Relaxed structures: PdSiS3

In PdSiS3, one Pd atom in 6 was replaced by Sb or Au. All runs used one cell of 30 atoms, in which the atoms and the lattice relaxed.

PdSiS3 (C2/m), relaxed in rVV10:
{"group": "C2/m", "cell": {"a": 14.156, "b": 3.453, "c": 9.083, "beta": 107.01}, "sites": [["Pd", "4i", 0.111, 0, 0.4726], ["S", "4i", 0.0732, 0.5, 0.286], ["S", "4i", 0.1276, 0, 0.9607], ["S", "4i", 0.1763, 0.5, 0.653], ["Si", "4i", 0.0858, 0.5, 0.8081]]}

Sb substituting for Pd in PdSiS3 (C2/m), 1 in 6, spin-polarized, relaxed in r2SCAN+rVV10:
30
Lattice="-6.9422 -5.1388 -0.3207 6.9422 -5.1388 0.3207 -2.6445 0 8.7397" pbc="T T T"
S -1.873 -3.384 0.317
S -1.864 -6.852 0.378
S 5.069 -5.181 0.637
Si -1.743 -8.624 1.633
Si -1.743 -5.079 1.633
Si -1.737 -1.713 1.674
S 0.262 -8.658 2.453
S 0.262 -5.045 2.453
S 0.229 -1.713 2.543
S -3.371 -5.055 2.993
S 3.571 -3.51 3.314
S 3.565 -6.852 3.368
Pd -6.643 -5.151 3.82
Pd 0.3 -3.414 4.14
Sb -0.375 -6.852 4.229
Pd -2.932 -6.852 4.6
Pd -2.885 -3.403 4.592
Pd 4.058 -5.162 4.913
S -6.185 -6.852 5.363
S -6.156 -3.518 5.439
S 0.786 -5.047 5.76
S -2.848 -1.713 6.205
S -2.854 -8.65 6.254
S -2.854 -5.053 6.254
Si -0.915 -8.626 7.105
Si -0.915 -5.077 7.105
Si -0.892 -1.713 7.068
S -7.611 -5.178 8.092
S -0.703 -6.852 8.347
S -0.669 -3.387 8.413

Sb substituting for Pd in PdSiS3 (C2/m), 1 in 6, spin-polarized, relaxed in rVV10:
30
Lattice="-6.9966 -5.2167 -0.322 6.9966 -5.2167 0.322 -2.6632 0 8.7316" pbc="T T T"
S -1.882 -6.956 0.306
S -1.913 -3.436 0.263
S 5.084 -5.258 0.585
Si -1.748 -8.749 1.582
Si -1.748 -5.162 1.582
Si -1.766 -1.739 1.634
S 0.281 -8.795 2.399
S 0.281 -5.116 2.399
S 0.23 -1.739 2.496
S -3.392 -5.148 2.972
S 3.569 -6.956 3.346
S 3.604 -3.547 3.294
Pd -6.686 -5.232 3.804
Pd 0.311 -3.462 4.126
Sb -0.334 -6.956 4.216
Pd -2.955 -6.956 4.606
Pd -2.923 -3.456 4.598
Pd 4.074 -5.238 4.92
S -6.23 -6.956 5.382
S -6.183 -3.582 5.47
S 0.813 -5.112 5.792
S -2.892 -1.739 6.239
S -2.876 -8.767 6.281
S -2.876 -5.144 6.281
Si -0.908 -8.753 7.145
Si -0.908 -5.159 7.145
Si -0.907 -1.739 7.1
S -7.683 -5.258 8.14
S -0.697 -6.956 8.407
S -0.687 -3.437 8.462

Au substituting for Pd in PdSiS3 (C2/m), 1 in 6, spin-polarized, relaxed in r2SCAN+rVV10:
30
Lattice="-6.9942 -5.1268 -0.1828 6.9942 -5.1268 0.1828 -2.8188 0 8.6767" pbc="T T T"
S -1.961 -3.409 0.35
S -1.863 -6.836 0.367
S 5.033 -5.135 0.532
Si -1.728 -8.563 1.661
Si -1.728 -5.108 1.661
Si -1.772 -1.709 1.665
S 0.228 -8.636 2.494
S 0.228 -5.036 2.494
S 0.184 -1.709 2.532
S -3.406 -5.132 2.985
S 3.545 -6.836 3.175
S 3.588 -3.413 3.168
Pd -6.794 -5.154 3.964
Pd 0.2 -3.39 4.147
Au 0.21 -6.836 4.15
Pd -2.994 -6.836 4.529
Pd -3.019 -3.417 4.529
Pd 3.975 -5.127 4.712
S -6.395 -6.836 5.533
S -6.344 -3.515 5.565
S 0.651 -5.03 5.747
S -3 -8.543 6.119
S -3 -5.128 6.119
S -3.045 -1.709 6.12
Si -1.061 -8.567 7.012
Si -1.061 -5.104 7.012
Si -1.104 -1.709 7.013
S -7.974 -5.141 8.158
S -0.897 -6.836 8.297
S -0.98 -3.404 8.34

Au substituting for Pd in PdSiS3 (C2/m), 1 in 6, spin-polarized, relaxed in rVV10:
30
Lattice="-7.0562 -5.2032 -0.1805 7.0562 -5.2032 0.1805 -2.8459 0 8.651" pbc="T T T"
S -1.888 -6.938 0.301
S -1.978 -3.46 0.285
S 5.078 -5.212 0.466
Si -1.749 -8.69 1.61
Si -1.749 -5.185 1.61
Si -1.785 -1.734 1.615
S 0.236 -8.766 2.442
S 0.236 -5.109 2.442
S 0.199 -1.734 2.484
S -3.449 -5.208 2.948
S 3.571 -6.938 3.135
S 3.607 -3.464 3.128
Pd -6.844 -5.231 3.946
Au 0.229 -6.938 4.129
Pd 0.212 -3.441 4.127
Pd -3.033 -6.938 4.524
Pd -3.057 -3.469 4.524
Pd 3.999 -5.203 4.704
S -6.438 -6.938 5.546
S -6.394 -3.569 5.583
S 0.662 -5.103 5.763
S -3.04 -8.671 6.141
S -3.04 -5.204 6.141
S -3.078 -1.734 6.141
Si -1.074 -8.694 7.038
Si -1.074 -5.181 7.038
Si -1.108 -1.734 7.036
S -8.042 -5.217 8.199
S -0.912 -6.938 8.339
S -0.986 -3.455 8.379
